Relaxed structures: Fm-3m Li3Sb(110) on P42/mnm TiO2(110)

2 cells of Li3Sb(110) on 3 of TiO2(110), with [001] along [1-10]; the film is strained by −0.6% and −3.9% in the plane and −0.5% along its normal. The learned potential PET-MAD placed the film on the substrate, for up to three pairs of terminations. DFT then relaxed up to 6 Å on each side of the interface, with the rest of the substrate held and the rest of the film rigid, and the same atoms of each slab alone.

The interface (60 Li, 72 O, 20 Sb and 36 Ti atoms), relaxed in r2SCAN+rVV10:
188
Lattice="0 6.4877 0 -8.8722 0 0 0 0 56" pbc="T T F"
O -8.862 6.484 7.499
O -5.905 6.484 7.499
O -2.947 6.484 7.499
Ti -7.375 0.003 8.561
Ti -4.418 0.003 8.561
Ti -1.461 0.003 8.561
O -7.389 2.026 8.627
O -4.431 2.026 8.627
O -1.474 2.026 8.627
O -7.388 4.46 8.633
O -4.43 4.46 8.633
O -1.473 4.46 8.633
Ti -8.869 3.245 8.955
Ti -5.911 3.245 8.955
Ti -2.954 3.245 8.955
O -5.915 0.003 10.038
O -2.957 0.003 10.038
O 0 0.003 10.038
O -5.915 3.242 10.752
O -2.957 3.242 10.752
O 0 3.242 10.752
Ti -8.861 6.487 11.889
Ti -5.903 6.487 11.889
Ti -2.946 6.487 11.889
O -7.394 1.298 11.999
O -4.436 1.298 11.999
O -1.479 1.298 11.999
O -7.394 5.187 11.998
O -4.437 5.187 11.998
O -1.48 5.187 11.998
Ti -7.394 3.243 12.11
Ti -4.437 3.243 12.11
Ti -1.479 3.243 12.11
O -5.915 3.244 13.286
O -2.957 3.244 13.286
O 0 3.244 13.286
O -5.915 0 13.99
O -2.957 0 13.99
O 0 0 13.99
Ti -7.394 0 15.26
Ti -4.436 0 15.26
Ti -1.479 0 15.26
O -7.394 1.974 15.26
O -4.436 1.974 15.26
O -1.479 1.974 15.26
Ti -5.915 3.244 15.26
Ti -2.957 3.244 15.26
Ti 0 3.244 15.26
O -7.394 4.514 15.26
O -4.436 4.514 15.26
O -1.479 4.514 15.26
O -5.915 0 16.53
O -2.957 0 16.53
O 0 0 16.53
O -5.915 3.244 17.234
O -2.957 3.244 17.234
O 0 3.244 17.234
Ti -5.915 0 18.504
Ti -2.957 0 18.504
Ti 0 0 18.504
O -7.394 1.27 18.504
O -4.436 1.27 18.504
O -1.479 1.27 18.504
Ti -7.394 3.244 18.504
Ti -4.436 3.244 18.504
Ti -1.479 3.244 18.504
O -7.394 5.218 18.504
O -4.436 5.218 18.504
O -1.479 5.218 18.504
O -5.915 3.244 19.773
O -2.957 3.244 19.773
O 0 3.244 19.773
O -5.915 0 20.478
O -2.957 0 20.478
O 0 0 20.478
Ti -7.393 0 21.593
Ti -2.96 3.244 21.727
Ti -4.366 0 21.788
Ti -1.551 0 21.785
O -7.393 1.966 21.772
O -4.432 1.972 21.754
O -1.482 1.972 21.755
Ti -5.913 3.244 21.754
Ti -0.005 3.244 21.754
O -7.393 4.522 21.771
O -4.432 4.516 21.753
O -1.482 4.516 21.755
O -5.887 0.001 23.014
O -0.028 0.001 23.012
O -2.957 0 23.052
O -5.869 3.244 23.737
O -0.042 3.244 23.735
O -2.963 3.244 23.759
Ti -8.849 0.001 24.816
Ti -5.947 0.001 24.821
O -7.395 1.276 24.919
O -7.395 5.214 24.92
Ti -7.451 3.245 24.989
Ti -4.479 3.245 25.044
Ti -1.556 3.245 25.032
O -4.51 1.251 25.272
O -1.409 1.254 25.266
O -4.51 5.238 25.272
O -1.408 5.235 25.267
Ti -2.96 0 25.438
O -8.814 3.244 26.329
O -5.949 3.244 26.329
O -2.952 3.245 26.294
Li -5.193 1.649 27.262
Li -0.709 1.66 27.256
Li -5.197 4.841 27.263
Li -0.705 4.829 27.256
Li -7.376 3.24 27.744
Sb -7.387 0.003 27.893
Sb -2.949 0 28.092
Li -2.955 3.25 28.147
Li -5.232 0.002 29.843
Li -0.669 0.001 29.837
Li -7.387 1.656 30.111
Sb -5.151 3.245 30.082
Sb -0.75 3.245 30.081
Li -7.387 4.835 30.109
Li -2.95 1.628 30.259
Li -2.95 4.864 30.26
Sb -7.387 0.002 32.422
Sb -2.951 0.002 32.422
Li -5.169 1.624 32.422
Li -0.733 1.624 32.422
Li -7.387 3.245 32.422
Li -2.951 3.245 32.422
Li -5.169 4.867 32.422
Li -0.733 4.867 32.422
Li -5.169 0.002 34.717
Li -0.733 0.002 34.717
Li -7.387 1.624 34.717
Li -2.951 1.624 34.717
Sb -5.169 3.245 34.717
Sb -0.733 3.245 34.717
Li -7.387 4.867 34.717
Li -2.951 4.867 34.717
Sb -7.387 0.002 37.012
Sb -2.951 0.002 37.012
Li -5.169 1.624 37.012
Li -0.733 1.624 37.012
Li -7.387 3.245 37.012
Li -2.951 3.245 37.012
Li -5.169 4.867 37.012
Li -0.733 4.867 37.012
Li -5.169 0.002 39.306
Li -0.733 0.002 39.306
Li -7.387 1.624 39.306
Li -2.951 1.624 39.306
Sb -5.169 3.245 39.306
Sb -0.733 3.245 39.306
Li -7.387 4.867 39.306
Li -2.951 4.867 39.306
Sb -7.387 0.002 41.601
Sb -2.951 0.002 41.601
Li -5.169 1.624 41.601
Li -0.733 1.624 41.601
Li -7.387 3.245 41.601
Li -2.951 3.245 41.601
Li -5.169 4.867 41.601
Li -0.733 4.867 41.601
Li -5.169 0.002 43.896
Li -0.733 0.002 43.896
Li -7.387 1.624 43.896
Li -2.951 1.624 43.896
Sb -5.169 3.245 43.896
Sb -0.733 3.245 43.896
Li -7.387 4.867 43.896
Li -2.951 4.867 43.896
Li -5.167 4.811 46.15
Li -0.73 4.811 46.15
Li -5.167 1.682 46.151
Li -0.731 1.682 46.151
Li -7.386 3.246 46.181
Li -2.95 3.246 46.181
Sb -7.386 0.003 46.261
Sb -2.949 0.003 46.261
Li -5.164 6.487 48.17
Li -0.728 6.487 48.17
Sb -5.166 3.249 48.44
Sb -0.73 3.249 48.44
Li -7.382 1.825 48.495
Li -2.946 1.825 48.495
Li -7.382 4.668 48.504
Li -2.946 4.668 48.504

The strained slab of Fm-3m Li3Sb(110) alone (60 Li and 20 Sb atoms), relaxed in r2SCAN+rVV10:
80
Lattice="0 6.4877 0 -8.8722 0 0 0 0 34.56" pbc="T T F"
Li -5.15 1.427 6.916
Li -0.742 1.426 6.915
Li -5.179 5.062 6.93
Li -0.712 5.063 6.928
Sb -7.381 0.022 7.026
Sb -2.949 6.475 7.011
Li -7.383 3.199 7.324
Li -2.946 3.28 7.318
Li -5.157 0.005 9.242
Li -0.73 0.003 9.238
Sb -5.165 3.248 9.195
Sb -0.732 3.248 9.192
Li -7.382 1.558 9.329
Li -2.946 1.557 9.301
Li -7.381 4.934 9.307
Li -2.946 4.939 9.316
Sb -7.391 0.002 11.564
Sb -2.955 0.002 11.564
Li -5.173 1.624 11.564
Li -0.737 1.624 11.564
Li -7.391 3.246 11.564
Li -2.955 3.246 11.564
Li -5.173 4.868 11.564
Li -0.737 4.868 11.564
Li -5.173 0.002 13.858
Li -0.737 0.002 13.858
Li -7.391 1.624 13.858
Li -2.955 1.624 13.858
Sb -5.173 3.246 13.858
Sb -0.737 3.246 13.858
Li -7.391 4.868 13.858
Li -2.955 4.868 13.858
Sb -7.391 0.002 16.153
Sb -2.955 0.002 16.153
Li -5.173 1.624 16.153
Li -0.737 1.624 16.153
Li -7.391 3.246 16.153
Li -2.955 3.246 16.153
Li -5.173 4.868 16.153
Li -0.737 4.868 16.153
Li -5.173 0.002 18.448
Li -0.737 0.002 18.448
Li -7.391 1.624 18.448
Li -2.955 1.624 18.448
Sb -5.173 3.246 18.448
Sb -0.737 3.246 18.448
Li -7.391 4.868 18.448
Li -2.955 4.868 18.448
Sb -7.391 0.002 20.743
Sb -2.955 0.002 20.743
Li -5.173 1.624 20.743
Li -0.737 1.624 20.743
Li -7.391 3.246 20.743
Li -2.955 3.246 20.743
Li -5.173 4.868 20.743
Li -0.737 4.868 20.743
Li -5.173 0.002 23.037
Li -0.737 0.002 23.037
Li -7.391 1.624 23.037
Li -2.955 1.624 23.037
Sb -5.173 3.246 23.037
Sb -0.737 3.246 23.037
Li -7.391 4.868 23.037
Li -2.955 4.868 23.037
Li -5.171 1.683 25.293
Li -0.735 1.683 25.293
Li -7.391 3.246 25.323
Li -2.955 3.246 25.323
Li -5.171 4.811 25.291
Li -0.735 4.811 25.291
Sb -7.39 0.004 25.403
Sb -2.954 0.004 25.403
Li -5.168 0 27.312
Li -0.732 0 27.312
Li -7.386 1.825 27.637
Li -2.95 1.825 27.637
Sb -5.17 3.25 27.581
Sb -0.734 3.25 27.581
Li -7.386 4.669 27.645
Li -2.95 4.669 27.645
